Relaxed structures: In0.25Ga0.75As0.75Sb0.25/Al0.5625Ga0.4375As0.4375Sb0.5625 on InP(001)

Each layer is strained to the substrate's lattice, and an alloy is one quasirandom cell.

A superlattice of the two layers (Al14As27Ga30In4Sb21), relaxed in r2SCAN:
96
Lattice="8.3226 0 0 0 8.3226 0 0 0 35.4877" pbc="T T T"
Ga 0.012 4.165 0.695
Ga 4.274 8.293 0.718
Ga 8.236 8.317 0.706
Ga 4.122 4.184 0.775
As 6.237 4.177 2.073
As 2.064 4.18 2.159
Sb 2.121 8.302 2.167
As 6.224 8.301 2.169
Ga 6.173 2.123 3.468
Ga 6.183 6.19 3.536
Ga 2.166 2.177 3.586
Ga 2.152 6.142 3.659
Sb 8.293 2.056 4.993
As 4.203 2.202 4.959
As 4.203 6.099 5.039
Sb 8.288 6.28 5.105
In 4.241 0.022 6.441
Ga 8.209 0.056 6.632
Ga 4.2 4.107 6.553
In 0.007 4.117 6.786
Sb 2.021 0.079 8.106
As 6.275 0.103 8.112
As 2.243 4.058 8.127
As 6.109 4.061 8.117
Ga 6.221 2.102 9.582
In 6.231 6.229 9.571
Ga 2.112 2.155 9.677
In 2.1 6.148 9.694
As 4.201 2.093 11.027
As 8.291 2.137 11.023
As 4.209 6.222 11.196
As 8.282 6.196 11.201
Ga 4.243 0.036 12.4
Ga 8.23 0.044 12.429
Ga 4.201 4.12 12.491
Ga 8.284 4.123 12.563
Sb 2.106 0.027 13.872
As 6.201 0.027 13.865
As 2.127 4.133 13.868
As 6.196 4.134 13.95
Ga 6.138 2.049 15.313
Ga 2.187 6.147 15.296
Ga 6.141 6.271 15.265
Ga 2.19 2.176 15.352
Sb 0.001 6.241 16.736
Sb 0 2.082 16.774
As 4.164 2.077 16.818
As 4.163 6.252 16.777
Al 4.183 4.174 18.162
Ga 4.085 8.318 18.233
Al 8.298 4.174 18.314
Ga 0.087 8.313 18.312
As 2.083 8.315 19.741
Sb 2.109 4.176 19.8
Sb 6.249 8.313 19.789
Sb 6.214 4.18 19.855
Al 1.996 1.956 21.239
Al 2.014 6.375 21.274
Ga 6.322 2.067 21.375
Al 6.334 6.265 21.436
As 0.043 2.046 22.767
Sb 4.128 2.047 22.799
As 0.06 6.287 22.801
Sb 4.126 6.292 22.873
Al 0.1 4.154 24.126
Al 0.012 0.018 24.231
Ga 4.167 0.045 24.443
Al 4.027 4.136 24.362
As 2.029 0.03 25.694
As 6.303 0.028 25.706
As 1.995 4.133 25.714
Sb 6.287 4.148 25.722
Al 2.053 6.259 27.013
Ga 1.984 2.058 27.131
Ga 6.349 1.968 27.228
Ga 6.258 6.368 27.154
As 0.041 2.02 28.644
Sb 4.13 2.04 28.672
Sb 0.037 6.282 28.667
Sb 4.115 6.291 28.665
Al 0.017 4.035 30.034
Ga 0.093 0.092 30.188
Al 4.149 4.164 30.214
Ga 4.031 0.008 30.332
Sb 6.283 0.026 31.728
Sb 2.007 4.144 31.736
Sb 6.317 4.135 31.685
As 1.998 0.028 31.761
Al 1.924 6.347 33.214
Al 1.948 1.984 33.263
Ga 6.347 2.101 33.311
Al 6.399 6.221 33.27
Sb 4.155 6.232 34.644
Sb 4.154 2.082 34.723
As 8.316 2.066 34.788
As 0.006 6.255 34.777
